Relaxed crystal structures

SrNi3Ga2 (Cmmm), relaxed in r2SCAN:
{"group": "Cmmm", "cell": {"a": 5.338, "b": 8.982, "c": 3.923}, "sites": [["Sr", "2a", 0, 0, 0], ["Ni", "4i", 0, 0.3311, 0], ["Ni", "2c", 0.5, 0, 0.5], ["Ga", "4f", 0.25, 0.25, 0.5]]}

NdCoGa5 (P4/mmm), relaxed in r2SCAN:
{"group": "P4/mmm", "cell": {"a": 4.242, "c": 6.902}, "sites": [["Nd", "1a", 0, 0, 0], ["Co", "1b", 0, 0, 0.5], ["Ga", "1c", 0.5, 0.5, 0], ["Ga", "4i", 0, 0.5, 0.3168]]}

NdCdGa (P-62m), relaxed in r2SCAN:
{"group": "P-62m", "cell": {"a": 7.398, "c": 4.486}, "sites": [["Nd", "3f", 0.4208, 0, 0], ["Cd", "3g", 0.7528, 0, 0.5], ["Ga", "1a", 0, 0, 0], ["Ga", "2d", "1/3", "2/3", 0.5]]}

NdCdGa (P63mc), relaxed in r2SCAN:
{"group": "P6_3mc", "cell": {"a": 4.683, "c": 7.601}, "sites": [["Nd", "2a", 0, 0, 0], ["Cd", "2b", "1/3", "2/3", 0.279], ["Ga", "2b", "1/3", "2/3", 0.7021]]}

Nd2Zn2Ga3 (Cmcm), relaxed in r2SCAN:
{"group": "Cmcm", "cell": {"a": 4.311, "b": 32.216, "c": 4.245}, "sites": [["Nd", "4c", 0, 0.0571, 0.25], ["Nd", "4c", 0, 0.8276, 0.25], ["Ga", "4c", 0, 0.481, 0.25], ["Ga", "4c", 0, 0.4048, 0.25], ["Ga", "4c", 0, 0.6333, 0.25], ["Zn", "4c", 0, 0.7088, 0.25], ["Zn", "4c", 0, 0.2498, 0.25]]}
